Relaxed surfaces of Nb4SiC3 (P63/mmc)

Miller indices refer to the conventional cell with roughly a = 3.2 Å, c = 23.0 Å. A slab's termination, or an adsorbate's site, needn't be the most stable one. Unless it was free, the lattice is the bulk crystal's, which may come from another functional.

A (10-10) slab with H added as an adsorbate (48 C, 1 H, 64 Nb and 16 Si atoms), relaxed in r2SCAN with the first 64 atoms held:
129
Lattice="6.3823 0 0 0 22.8259 0 0 0 30.4404" pbc="T T F"
Si 0 17.119 6.315
Si 3.191 17.119 6.315
Nb 1.596 15.153 7.203
Nb 4.787 15.153 7.203
Nb 1.596 19.085 7.203
Nb 4.787 19.085 7.203
C 0 13.91 7.911
C 3.191 13.91 7.911
C 0 20.329 7.911
C 3.191 20.329 7.911
Si 1.596 17.119 8.83
Si 4.787 17.119 8.83
Nb 1.596 12.76 9.046
Nb 4.787 12.76 9.046
Nb 1.596 21.479 9.046
Nb 4.787 21.479 9.046
C 0 0 9.825
C 3.191 0 9.825
C 0 11.413 9.825
C 3.191 11.413 9.825
Nb 0 15.186 9.825
Nb 3.191 15.186 9.825
Nb 0 19.053 9.825
Nb 3.191 19.053 9.825
Nb 1.596 1.324 10.746
Nb 4.787 1.324 10.746
Nb 1.596 10.089 10.746
Nb 4.787 10.089 10.746
C 1.596 14.003 10.746
C 4.787 14.003 10.746
C 1.596 20.236 10.746
C 4.787 20.236 10.746
C 0 2.59 11.667
C 3.191 2.59 11.667
C 0 8.823 11.667
C 3.191 8.823 11.667
Nb 0 12.737 11.667
Nb 3.191 12.737 11.667
Si 0 17.119 11.667
Si 3.191 17.119 11.667
Nb 0 21.502 11.667
Nb 3.191 21.502 11.667
C 1.596 0 12.588
C 4.787 0 12.588
Nb 1.596 3.773 12.588
Nb 4.787 3.773 12.588
Nb 1.596 7.64 12.588
Nb 4.787 7.64 12.588
C 1.596 11.413 12.588
C 4.787 11.413 12.588
Nb 1.596 15.186 12.588
Nb 4.787 15.186 12.588
Nb 1.596 19.053 12.588
Nb 4.787 19.053 12.588
Nb 0 1.324 13.51
Nb 3.191 1.324 13.51
Si 0 5.706 13.51
Si 3.191 5.706 13.51
Nb 0 10.089 13.51
Nb 3.191 10.089 13.51
C 0 14.003 13.51
C 3.191 14.003 13.51
C 0 20.236 13.51
C 3.191 20.236 13.51
C 1.596 2.646 14.333
C 4.787 2.646 14.332
C 1.596 8.767 14.333
C 4.787 8.767 14.332
Nb 1.596 12.677 14.356
Nb 4.787 12.675 14.357
Nb 1.596 21.562 14.356
Nb 4.787 21.564 14.357
Si 1.596 17.119 14.619
Si 4.787 17.119 14.619
C 0 0.021 15.341
C 3.192 0.021 15.341
Nb 0 3.789 15.334
Nb 3.191 3.789 15.334
Nb 0 7.624 15.334
Nb 3.191 7.624 15.334
C 0 11.392 15.341
C 3.192 11.392 15.341
Nb 0 15.079 15.358
Nb 3.191 15.079 15.358
Nb 0 19.16 15.358
Nb 3.191 19.16 15.358
Nb 1.596 1.386 16.186
Nb 4.787 1.384 16.186
Si 1.596 5.706 16.201
Si 4.787 5.706 16.205
Nb 1.596 10.027 16.186
Nb 4.787 10.029 16.186
C 1.596 13.955 16.288
C 4.787 13.956 16.286
C 1.596 20.284 16.288
C 4.787 20.283 16.286
Nb 0 12.55 17.046
Nb 3.192 12.55 17.046
Nb 0 21.689 17.046
Nb 3.192 21.689 17.046
C 0.009 2.597 17.171
C 3.182 2.597 17.171
C 0.009 8.816 17.171
C 3.182 8.816 17.171
Nb 4.787 3.838 18.03
Nb 1.596 3.863 18.047
Nb 1.596 7.549 18.047
Nb 4.787 7.575 18.03
C 1.596 0.037 18.082
C 4.787 0.03 18.085
C 1.596 11.376 18.082
C 4.787 11.383 18.085
Nb 3.193 1.392 18.858
Nb 6.38 1.392 18.858
Nb 3.193 10.021 18.858
Nb 6.38 10.021 18.858
Si 3.222 5.706 19.003
Si 6.352 5.706 19.003
C 1.596 2.599 19.955
C 4.787 2.567 20.003
C 1.596 8.814 19.955
C 4.787 8.846 20.003
Nb 3.196 3.839 20.681
Nb 6.377 3.839 20.681
Nb 3.196 7.574 20.681
Nb 6.377 7.574 20.681
Si 4.787 5.706 21.692
Si 1.596 5.706 22.067
H 1.596 5.706 23.568

A (10-10) slab with N added as an adsorbate (48 C, 1 N, 64 Nb and 16 Si atoms), relaxed in r2SCAN with the first 64 atoms held:
129
Lattice="6.3823 0 0 0 22.8259 0 0 0 30.4404" pbc="T T F"
Si 0 17.119 6.315
Si 3.191 17.119 6.315
Nb 1.596 15.153 7.203
Nb 4.787 15.153 7.203
Nb 1.596 19.085 7.203
Nb 4.787 19.085 7.203
C 0 13.91 7.911
C 3.191 13.91 7.911
C 0 20.329 7.911
C 3.191 20.329 7.911
Si 1.596 17.119 8.83
Si 4.787 17.119 8.83
Nb 1.596 12.76 9.046
Nb 4.787 12.76 9.046
Nb 1.596 21.479 9.046
Nb 4.787 21.479 9.046
C 0 0 9.825
C 3.191 0 9.825
C 0 11.413 9.825
C 3.191 11.413 9.825
Nb 0 15.186 9.825
Nb 3.191 15.186 9.825
Nb 0 19.053 9.825
Nb 3.191 19.053 9.825
Nb 1.596 1.324 10.746
Nb 4.787 1.324 10.746
Nb 1.596 10.089 10.746
Nb 4.787 10.089 10.746
C 1.596 14.003 10.746
C 4.787 14.003 10.746
C 1.596 20.236 10.746
C 4.787 20.236 10.746
C 0 2.59 11.667
C 3.191 2.59 11.667
C 0 8.823 11.667
C 3.191 8.823 11.667
Nb 0 12.737 11.667
Nb 3.191 12.737 11.667
Si 0 17.119 11.667
Si 3.191 17.119 11.667
Nb 0 21.502 11.667
Nb 3.191 21.502 11.667
C 1.596 0 12.588
C 4.787 0 12.588
Nb 1.596 3.773 12.588
Nb 4.787 3.773 12.588
Nb 1.596 7.64 12.588
Nb 4.787 7.64 12.588
C 1.596 11.413 12.588
C 4.787 11.413 12.588
Nb 1.596 15.186 12.588
Nb 4.787 15.186 12.588
Nb 1.596 19.053 12.588
Nb 4.787 19.053 12.588
Nb 0 1.324 13.51
Nb 3.191 1.324 13.51
Si 0 5.706 13.51
Si 3.191 5.706 13.51
Nb 0 10.089 13.51
Nb 3.191 10.089 13.51
C 0 14.003 13.51
C 3.191 14.003 13.51
C 0 20.236 13.51
C 3.191 20.236 13.51
C 1.596 2.655 14.335
C 4.787 2.652 14.334
C 1.596 8.763 14.336
C 4.787 8.763 14.335
Nb 1.596 12.676 14.353
Nb 4.787 12.677 14.353
Nb 1.596 21.561 14.351
Nb 4.787 21.564 14.355
Si 1.596 17.118 14.609
Si 4.787 17.118 14.606
C 0 0.024 15.34
C 3.191 0.024 15.34
Nb 3.193 3.79 15.35
Nb 6.38 3.79 15.35
Nb 0.001 7.625 15.34
Nb 3.19 7.625 15.34
C 0 11.391 15.34
C 3.192 11.391 15.34
Nb 0 15.086 15.353
Nb 3.191 15.086 15.353
Nb 0 19.156 15.353
Nb 3.191 19.156 15.353
Nb 1.596 1.391 16.188
Nb 4.787 1.388 16.187
Si 1.596 5.713 16.215
Si 4.787 5.708 16.221
Nb 1.596 10.026 16.189
Nb 4.787 10.027 16.187
C 1.596 13.963 16.279
C 4.787 13.962 16.278
C 1.596 20.274 16.281
C 4.787 20.271 16.277
Nb 0 12.557 17.037
Nb 3.192 12.557 17.037
Nb -0.001 21.681 17.036
Nb 3.192 21.681 17.036
C 0.007 2.605 17.187
C 3.184 2.605 17.187
C 0.002 8.809 17.185
C 3.189 8.809 17.185
C 1.596 0.021 18.054
C 4.787 0.003 18.07
Nb 1.596 3.867 18.084
Nb 4.787 3.851 18.059
Nb 1.596 7.55 18.075
Nb 4.787 7.562 18.061
C 1.596 11.395 18.073
C 4.787 11.398 18.071
Nb 3.205 1.371 18.849
Nb 6.368 1.371 18.849
Nb 0.003 10.048 18.849
Nb 3.189 10.048 18.849
Si 3.21 5.703 19.119
Si 6.364 5.703 19.119
C 1.596 2.526 19.872
C 4.787 2.479 20.043
C 1.596 8.886 19.971
C 4.787 8.904 19.992
Nb 3.2 7.674 20.714
Nb 6.374 7.674 20.714
Nb 0.056 3.745 20.753
Nb 3.136 3.745 20.753
Si 4.787 5.772 21.628
Si 1.596 5.962 21.971
N 1.596 4.267 22.093

A (10-10) slab with N added as an adsorbate (48 C, 1 N, 64 Nb and 16 Si atoms), relaxed in r2SCAN with the first 64 atoms held:
129
Lattice="6.3823 0 0 0 22.8259 0 0 0 30.4404" pbc="T T F"
Si 0 17.119 6.315
Si 3.191 17.119 6.315
Nb 1.596 15.153 7.203
Nb 4.787 15.153 7.203
Nb 1.596 19.085 7.203
Nb 4.787 19.085 7.203
C 0 13.91 7.911
C 3.191 13.91 7.911
C 0 20.329 7.911
C 3.191 20.329 7.911
Si 1.596 17.119 8.83
Si 4.787 17.119 8.83
Nb 1.596 12.76 9.046
Nb 4.787 12.76 9.046
Nb 1.596 21.479 9.046
Nb 4.787 21.479 9.046
C 0 0 9.825
C 3.191 0 9.825
C 0 11.413 9.825
C 3.191 11.413 9.825
Nb 0 15.186 9.825
Nb 3.191 15.186 9.825
Nb 0 19.053 9.825
Nb 3.191 19.053 9.825
Nb 1.596 1.324 10.746
Nb 4.787 1.324 10.746
Nb 1.596 10.089 10.746
Nb 4.787 10.089 10.746
C 1.596 14.003 10.746
C 4.787 14.003 10.746
C 1.596 20.236 10.746
C 4.787 20.236 10.746
C 0 2.59 11.667
C 3.191 2.59 11.667
C 0 8.823 11.667
C 3.191 8.823 11.667
Nb 0 12.737 11.667
Nb 3.191 12.737 11.667
Si 0 17.119 11.667
Si 3.191 17.119 11.667
Nb 0 21.502 11.667
Nb 3.191 21.502 11.667
C 1.596 0 12.588
C 4.787 0 12.588
Nb 1.596 3.773 12.588
Nb 4.787 3.773 12.588
Nb 1.596 7.64 12.588
Nb 4.787 7.64 12.588
C 1.596 11.413 12.588
C 4.787 11.413 12.588
Nb 1.596 15.186 12.588
Nb 4.787 15.186 12.588
Nb 1.596 19.053 12.588
Nb 4.787 19.053 12.588
Nb 0 1.324 13.51
Nb 3.191 1.324 13.51
Si 0 5.706 13.51
Si 3.191 5.706 13.51
Nb 0 10.089 13.51
Nb 3.191 10.089 13.51
C 0 14.003 13.51
C 3.191 14.003 13.51
C 0 20.236 13.51
C 3.191 20.236 13.51
C 1.595 2.65 14.333
C 4.788 2.65 14.333
C 1.595 8.763 14.333
C 4.788 8.763 14.333
Nb 1.599 12.677 14.354
Nb 4.784 12.677 14.354
Nb 1.599 21.562 14.354
Nb 4.784 21.562 14.354
Si 1.613 17.119 14.633
Si 4.769 17.119 14.633
C 0 0.038 15.345
C 3.191 0.034 15.346
Nb 0 3.794 15.338
Nb 3.191 3.792 15.337
Nb 0 7.619 15.338
Nb 3.191 7.621 15.337
C 0 11.375 15.345
C 3.191 11.379 15.346
Nb 0 15.029 15.399
Nb 3.191 15.057 15.352
Nb 0 19.21 15.399
Nb 3.191 19.182 15.352
N 0 17.12 15.501
Nb 1.595 1.404 16.194
Nb 4.787 1.404 16.194
Si 1.598 5.706 16.212
Si 4.784 5.706 16.212
Nb 1.595 10.009 16.194
Nb 4.787 10.009 16.194
C 1.587 13.931 16.309
C 4.795 13.931 16.309
C 1.587 20.308 16.309
C 4.795 20.308 16.309
Nb 3.191 12.541 17.043
Nb 3.191 21.698 17.043
Nb 0 12.527 17.056
Nb 0 21.712 17.056
C 0 2.62 17.188
C 3.191 2.618 17.189
C 0 8.793 17.188
C 3.191 8.795 17.189
C 1.594 0.048 18.085
C 4.788 0.048 18.085
Nb 1.595 3.873 18.07
Nb 4.787 3.873 18.07
Nb 1.595 7.54 18.07
Nb 4.787 7.54 18.07
C 1.594 11.365 18.085
C 4.788 11.365 18.085
Nb 0 1.393 18.857
Nb 3.191 1.387 18.855
Nb 0 10.02 18.857
Nb 3.191 10.026 18.855
Si 0 5.706 19.094
Si 3.191 5.706 19.093
C 1.596 2.553 19.988
C 4.786 2.553 19.988
C 1.596 8.86 19.988
C 4.786 8.86 19.988
Nb 0 3.776 20.73
Nb 3.191 3.776 20.728
Nb 0 7.637 20.73
Nb 3.191 7.637 20.728
Si 1.595 5.706 21.68
Si 4.787 5.706 21.68

A (10-10) slab (48 C, 64 Nb and 16 Si atoms), relaxed in r2SCAN with the first 64 atoms held:
128
Lattice="6.3823 0 0 0 22.8259 0 0 0 30.4404" pbc="T T F"
Si 0 17.119 6.315
Si 3.191 17.119 6.315
Nb 1.596 15.153 7.203
Nb 4.787 15.153 7.203
Nb 1.596 19.085 7.203
Nb 4.787 19.085 7.203
C 0 13.91 7.911
C 3.191 13.91 7.911
C 0 20.329 7.911
C 3.191 20.329 7.911
Si 1.596 17.119 8.83
Si 4.787 17.119 8.83
Nb 1.596 12.76 9.046
Nb 4.787 12.76 9.046
Nb 1.596 21.479 9.046
Nb 4.787 21.479 9.046
C 0 0 9.825
C 3.191 0 9.825
C 0 11.413 9.825
C 3.191 11.413 9.825
Nb 0 15.186 9.825
Nb 3.191 15.186 9.825
Nb 0 19.053 9.825
Nb 3.191 19.053 9.825
Nb 1.596 1.324 10.746
Nb 4.787 1.324 10.746
Nb 1.596 10.089 10.746
Nb 4.787 10.089 10.746
C 1.596 14.003 10.746
C 4.787 14.003 10.746
C 1.596 20.236 10.746
C 4.787 20.236 10.746
C 0 2.59 11.667
C 3.191 2.59 11.667
C 0 8.823 11.667
C 3.191 8.823 11.667
Nb 0 12.737 11.667
Nb 3.191 12.737 11.667
Si 0 17.119 11.667
Si 3.191 17.119 11.667
Nb 0 21.502 11.667
Nb 3.191 21.502 11.667
C 1.596 0 12.588
C 4.787 0 12.588
Nb 1.596 3.773 12.588
Nb 4.787 3.773 12.588
Nb 1.596 7.64 12.588
Nb 4.787 7.64 12.588
C 1.596 11.413 12.588
C 4.787 11.413 12.588
Nb 1.596 15.186 12.588
Nb 4.787 15.186 12.588
Nb 1.596 19.053 12.588
Nb 4.787 19.053 12.588
Nb 0 1.324 13.51
Nb 3.191 1.324 13.51
Si 0 5.706 13.51
Si 3.191 5.706 13.51
Nb 0 10.089 13.51
Nb 3.191 10.089 13.51
C 0 14.003 13.51
C 3.191 14.003 13.51
C 0 20.236 13.51
C 3.191 20.236 13.51
C 1.596 2.652 14.335
C 4.787 2.652 14.335
C 1.596 8.761 14.335
C 4.787 8.761 14.335
Nb 1.596 12.675 14.354
Nb 4.787 12.676 14.354
Nb 1.596 21.563 14.354
Nb 4.787 21.563 14.354
Si 1.596 17.12 14.613
Si 4.787 17.12 14.613
C 0 0.023 15.34
C 3.191 0.023 15.34
Nb 0 3.793 15.341
Nb 3.191 3.793 15.341
Nb 0 7.62 15.342
Nb 3.191 7.62 15.342
C 0 11.39 15.34
C 3.191 11.39 15.34
Nb 0 15.083 15.355
Nb 3.191 15.083 15.355
Nb 0 19.156 15.355
Nb 3.191 19.156 15.355
Nb 1.596 1.391 16.188
Nb 4.787 1.391 16.188
Si 1.596 5.707 16.22
Si 4.787 5.707 16.22
Nb 1.596 10.022 16.188
Nb 4.787 10.022 16.188
C 1.596 13.959 16.28
C 4.787 13.959 16.281
C 1.596 20.28 16.28
C 4.787 20.28 16.281
Nb 0 12.553 17.039
Nb 3.191 12.553 17.039
Nb 0 21.686 17.039
Nb 3.191 21.686 17.039
C 0 2.608 17.184
C 3.191 2.608 17.184
C 0 8.806 17.184
C 3.191 8.806 17.184
C 1.596 0.022 18.073
C 4.787 0.023 18.073
Nb 1.596 3.861 18.071
Nb 4.787 3.861 18.071
Nb 1.596 7.552 18.071
Nb 4.787 7.552 18.071
C 1.596 11.39 18.073
C 4.787 11.39 18.073
Nb 0 1.373 18.849
Nb 3.191 1.373 18.849
Nb 0 10.04 18.848
Nb 3.191 10.04 18.848
Si 0.001 5.707 19.093
Si 3.191 5.707 19.093
C 1.596 2.531 19.981
C 4.787 2.531 19.98
C 1.596 8.883 19.981
C 4.787 8.882 19.98
Nb 0 3.757 20.715
Nb 3.191 3.757 20.715
Nb 0 7.658 20.714
Nb 3.191 7.658 20.714
Si 1.596 5.707 21.637
Si 4.787 5.707 21.637

A (10-10) slab with CO added as an adsorbate (49 C, 64 Nb, 1 O and 16 Si atoms), relaxed in r2SCAN with the first 64 atoms held:
130
Lattice="6.3823 0 0 0 22.8259 0 0 0 30.4404" pbc="T T F"
Si 0 17.119 6.315
Si 3.191 17.119 6.315
Nb 1.596 15.153 7.203
Nb 4.787 15.153 7.203
Nb 1.596 19.085 7.203
Nb 4.787 19.085 7.203
C 0 13.91 7.911
C 3.191 13.91 7.911
C 0 20.329 7.911
C 3.191 20.329 7.911
Si 1.596 17.119 8.83
Si 4.787 17.119 8.83
Nb 1.596 12.76 9.046
Nb 4.787 12.76 9.046
Nb 1.596 21.479 9.046
Nb 4.787 21.479 9.046
C 0 0 9.825
C 3.191 0 9.825
C 0 11.413 9.825
C 3.191 11.413 9.825
Nb 0 15.186 9.825
Nb 3.191 15.186 9.825
Nb 0 19.053 9.825
Nb 3.191 19.053 9.825
Nb 1.596 1.324 10.746
Nb 4.787 1.324 10.746
Nb 1.596 10.089 10.746
Nb 4.787 10.089 10.746
C 1.596 14.003 10.746
C 4.787 14.003 10.746
C 1.596 20.236 10.746
C 4.787 20.236 10.746
C 0 2.59 11.667
C 3.191 2.59 11.667
C 0 8.823 11.667
C 3.191 8.823 11.667
Nb 0 12.737 11.667
Nb 3.191 12.737 11.667
Si 0 17.119 11.667
Si 3.191 17.119 11.667
Nb 0 21.502 11.667
Nb 3.191 21.502 11.667
C 1.596 0 12.588
C 4.787 0 12.588
Nb 1.596 3.773 12.588
Nb 4.787 3.773 12.588
Nb 1.596 7.64 12.588
Nb 4.787 7.64 12.588
C 1.596 11.413 12.588
C 4.787 11.413 12.588
Nb 1.596 15.186 12.588
Nb 4.787 15.186 12.588
Nb 1.596 19.053 12.588
Nb 4.787 19.053 12.588
Nb 0 1.324 13.51
Nb 3.191 1.324 13.51
Si 0 5.706 13.51
Si 3.191 5.706 13.51
Nb 0 10.089 13.51
Nb 3.191 10.089 13.51
C 0 14.003 13.51
C 3.191 14.003 13.51
C 0 20.236 13.51
C 3.191 20.236 13.51
C 1.591 2.657 14.34
C 4.791 2.656 14.34
C 1.591 8.757 14.341
C 4.792 8.757 14.341
Nb 1.596 12.679 14.35
Nb 4.786 12.679 14.35
Nb 1.598 21.562 14.352
Nb 4.784 21.562 14.352
Si 1.604 17.12 14.605
Si 4.778 17.12 14.605
C 0 0.021 15.338
C 3.191 0.02 15.335
Nb 3.191 3.791 15.348
Nb 3.191 7.623 15.349
C 0 11.393 15.34
C 3.191 11.392 15.336
Nb 0 15.094 15.347
Nb 3.191 15.086 15.349
Nb 0 19.143 15.346
Nb 3.191 19.152 15.349
Nb 0 3.803 15.359
Nb 0 7.61 15.359
Nb 1.603 1.387 16.185
Nb 4.779 1.387 16.185
Nb 1.598 10.022 16.191
Nb 4.785 10.021 16.191
Si 1.615 5.705 16.264
Si 4.767 5.705 16.264
C 1.593 13.968 16.271
C 4.789 13.968 16.271
C 1.593 20.271 16.272
C 4.79 20.271 16.272
Nb 0 12.572 17.029
Nb 3.191 12.558 17.031
Nb 0 21.666 17.025
Nb 3.191 21.684 17.036
C 0 2.587 17.182
C 3.191 2.607 17.191
C 0 8.821 17.186
C 3.191 8.804 17.18
C 1.594 0.002 18.066
C 4.788 0.002 18.066
Nb 1.585 3.832 18.09
Nb 4.798 3.833 18.091
Nb 1.594 7.58 18.082
Nb 4.789 7.58 18.082
C 1.593 11.412 18.063
C 4.789 11.412 18.063
Nb 0 1.318 18.826
Nb 3.191 10.043 18.845
Nb 0 10.089 18.836
Nb 3.191 1.371 18.859
Si 3.191 5.716 19.026
Si 0 5.745 19.309
C 1.645 2.494 19.98
C 4.738 2.494 19.98
C 1.64 8.924 19.966
C 4.742 8.924 19.966
Nb 0.001 3.565 20.725
Nb 3.192 3.821 20.684
Nb 3.191 7.601 20.682
Nb 6.382 7.903 20.846
Si 1.28 5.692 21.563
Si 5.103 5.692 21.562
C 6.375 8.375 22.942
O 6.373 8.588 24.069

A (10-10) slab with CO added as an adsorbate (49 C, 64 Nb, 1 O and 16 Si atoms), relaxed in r2SCAN with the first 64 atoms held:
130
Lattice="6.3823 0 0 0 22.8259 0 0 0 30.4404" pbc="T T F"
Si 0 17.119 6.315
Si 3.191 17.119 6.315
Nb 1.596 15.153 7.203
Nb 4.787 15.153 7.203
Nb 1.596 19.085 7.203
Nb 4.787 19.085 7.203
C 0 13.91 7.911
C 3.191 13.91 7.911
C 0 20.329 7.911
C 3.191 20.329 7.911
Si 1.596 17.119 8.83
Si 4.787 17.119 8.83
Nb 1.596 12.76 9.046
Nb 4.787 12.76 9.046
Nb 1.596 21.479 9.046
Nb 4.787 21.479 9.046
C 0 0 9.825
C 3.191 0 9.825
C 0 11.413 9.825
C 3.191 11.413 9.825
Nb 0 15.186 9.825
Nb 3.191 15.186 9.825
Nb 0 19.053 9.825
Nb 3.191 19.053 9.825
Nb 1.596 1.324 10.746
Nb 4.787 1.324 10.746
Nb 1.596 10.089 10.746
Nb 4.787 10.089 10.746
C 1.596 14.003 10.746
C 4.787 14.003 10.746
C 1.596 20.236 10.746
C 4.787 20.236 10.746
C 0 2.59 11.667
C 3.191 2.59 11.667
C 0 8.823 11.667
C 3.191 8.823 11.667
Nb 0 12.737 11.667
Nb 3.191 12.737 11.667
Si 0 17.119 11.667
Si 3.191 17.119 11.667
Nb 0 21.502 11.667
Nb 3.191 21.502 11.667
C 1.596 0 12.588
C 4.787 0 12.588
Nb 1.596 3.773 12.588
Nb 4.787 3.773 12.588
Nb 1.596 7.64 12.588
Nb 4.787 7.64 12.588
C 1.596 11.413 12.588
C 4.787 11.413 12.588
Nb 1.596 15.186 12.588
Nb 4.787 15.186 12.588
Nb 1.596 19.053 12.588
Nb 4.787 19.053 12.588
Nb 0 1.324 13.51
Nb 3.191 1.324 13.51
Si 0 5.706 13.51
Si 3.191 5.706 13.51
Nb 0 10.089 13.51
Nb 3.191 10.089 13.51
C 0 14.003 13.51
C 3.191 14.003 13.51
C 0 20.236 13.51
C 3.191 20.236 13.51
C 1.596 2.649 14.334
C 4.787 2.649 14.335
C 1.596 8.764 14.334
C 4.787 8.764 14.334
Nb 1.596 12.677 14.354
Nb 4.787 12.675 14.356
Nb 1.596 21.562 14.354
Nb 4.787 21.564 14.356
Si 1.596 17.119 14.616
Si 4.787 17.118 14.615
C -0.001 0.022 15.341
C 3.192 0.022 15.341
Nb 0.001 3.791 15.338
Nb 3.19 3.791 15.338
Nb 0.001 7.622 15.337
Nb 3.191 7.622 15.337
C -0.001 11.391 15.34
C 3.192 11.391 15.34
Nb 0 15.08 15.356
Nb 3.191 15.08 15.356
Nb 0 19.158 15.356
Nb 3.191 19.158 15.356
Nb 1.595 1.387 16.184
Nb 4.787 1.389 16.189
Si 1.595 5.707 16.214
Si 4.787 5.706 16.214
Nb 1.596 10.026 16.184
Nb 4.787 10.024 16.188
C 1.596 13.957 16.284
C 4.787 13.957 16.284
C 1.596 20.282 16.284
C 4.787 20.281 16.284
Nb 0 12.551 17.042
Nb 3.192 12.551 17.042
Nb 0 21.688 17.042
Nb 3.192 21.687 17.042
C 0.007 2.601 17.177
C 3.184 2.601 17.177
C 0.007 8.812 17.177
C 3.184 8.812 17.177
C 1.596 0.031 18.077
C 4.787 0.026 18.081
Nb 4.787 3.849 18.054
Nb 1.596 3.862 18.058
Nb 1.596 7.551 18.059
Nb 4.787 7.564 18.053
C 1.596 11.382 18.077
C 4.787 11.386 18.081
Nb 0.001 1.383 18.853
Nb 3.19 1.382 18.852
Nb 0.001 10.03 18.852
Nb 3.19 10.031 18.852
Si 3.212 5.707 19.047
Si 6.361 5.707 19.046
C 4.787 2.55 20.002
C 1.594 2.568 19.962
C 1.595 8.845 19.962
C 4.788 8.864 20
Nb 3.194 3.794 20.696
Nb 6.378 3.798 20.698
Nb 3.195 7.619 20.696
Nb 6.378 7.616 20.698
Si 4.781 5.704 21.662
Si 1.601 5.71 21.87
C 1.614 5.723 23.701
O 1.627 5.732 24.848

A (10-10) slab (48 C, 64 Nb and 16 Si atoms), relaxed in r2SCAN with the first 64 atoms held:
128
Lattice="6.3823 0 0 0 22.8259 0 0 0 30.4404" pbc="T T F"
Si 0 17.119 6.315
Si 3.191 17.119 6.315
Nb 1.596 15.153 7.203
Nb 4.787 15.153 7.203
Nb 1.596 19.085 7.203
Nb 4.787 19.085 7.203
C 0 13.91 7.911
C 3.191 13.91 7.911
C 0 20.329 7.911
C 3.191 20.329 7.911
Si 1.596 17.119 8.83
Si 4.787 17.119 8.83
Nb 1.596 12.76 9.046
Nb 4.787 12.76 9.046
Nb 1.596 21.479 9.046
Nb 4.787 21.479 9.046
C 0 0 9.825
C 3.191 0 9.825
C 0 11.413 9.825
C 3.191 11.413 9.825
Nb 0 15.186 9.825
Nb 3.191 15.186 9.825
Nb 0 19.053 9.825
Nb 3.191 19.053 9.825
Nb 1.596 1.324 10.746
Nb 4.787 1.324 10.746
Nb 1.596 10.089 10.746
Nb 4.787 10.089 10.746
C 1.596 14.003 10.746
C 4.787 14.003 10.746
C 1.596 20.236 10.746
C 4.787 20.236 10.746
C 0 2.59 11.667
C 3.191 2.59 11.667
C 0 8.823 11.667
C 3.191 8.823 11.667
Nb 0 12.737 11.667
Nb 3.191 12.737 11.667
Si 0 17.119 11.667
Si 3.191 17.119 11.667
Nb 0 21.502 11.667
Nb 3.191 21.502 11.667
C 1.596 0 12.588
C 4.787 0 12.588
Nb 1.596 3.773 12.588
Nb 4.787 3.773 12.588
Nb 1.596 7.64 12.588
Nb 4.787 7.64 12.588
C 1.596 11.413 12.588
C 4.787 11.413 12.588
Nb 1.596 15.186 12.588
Nb 4.787 15.186 12.588
Nb 1.596 19.053 12.588
Nb 4.787 19.053 12.588
Nb 0 1.324 13.51
Nb 3.191 1.324 13.51
Si 0 5.706 13.51
Si 3.191 5.706 13.51
Nb 0 10.089 13.51
Nb 3.191 10.089 13.51
C 0 14.003 13.51
C 3.191 14.003 13.51
C 0 20.236 13.51
C 3.191 20.236 13.51
C 1.593 2.656 14.339
C 4.79 2.656 14.339
C 1.593 8.757 14.339
C 4.789 8.757 14.339
Nb 1.597 12.677 14.352
Nb 4.785 12.677 14.352
Nb 1.598 21.562 14.352
Nb 4.785 21.562 14.352
Si 1.603 17.119 14.608
Si 4.779 17.119 14.608
C 0 0.022 15.339
C 3.191 0.022 15.337
Nb 3.191 3.79 15.345
Nb 3.191 7.623 15.345
C 0 11.391 15.338
C 3.191 11.391 15.337
Nb 0 15.093 15.348
Nb 0 19.146 15.348
Nb 0 3.801 15.353
Nb 0 7.612 15.353
Nb 3.191 15.085 15.352
Nb 3.191 19.153 15.351
Nb 1.6 1.389 16.186
Nb 4.783 1.389 16.186
Nb 1.599 10.024 16.186
Nb 4.783 10.024 16.186
Si 1.612 5.707 16.251
Si 4.771 5.707 16.251
C 1.593 13.964 16.274
C 4.789 13.964 16.274
C 1.593 20.274 16.274
C 4.789 20.274 16.274
Nb 0 12.566 17.029
Nb 3.191 12.551 17.038
Nb 0 21.672 17.029
Nb 3.191 21.687 17.038
C 0 2.593 17.183
C 3.191 2.61 17.191
C 0 8.819 17.183
C 3.191 8.803 17.191
C 1.594 0.008 18.068
C 4.789 0.008 18.068
Nb 1.583 3.847 18.091
Nb 4.8 3.847 18.091
Nb 1.583 7.566 18.09
Nb 4.8 7.566 18.091
C 1.594 11.405 18.068
C 4.789 11.405 18.068
Nb 0 1.329 18.83
Nb 0 10.084 18.83
Nb 3.191 1.378 18.857
Nb 3.191 10.034 18.857
Si 3.191 5.707 19.033
Si 0 5.707 19.263
C 1.642 2.506 19.984
C 4.741 2.506 19.984
C 1.641 8.907 19.985
C 4.74 8.907 19.984
Nb 0.001 3.57 20.738
Nb 3.192 3.825 20.697
Nb 3.191 7.587 20.698
Nb 6.382 7.843 20.738
Si 1.272 5.706 21.616
Si 5.111 5.706 21.615
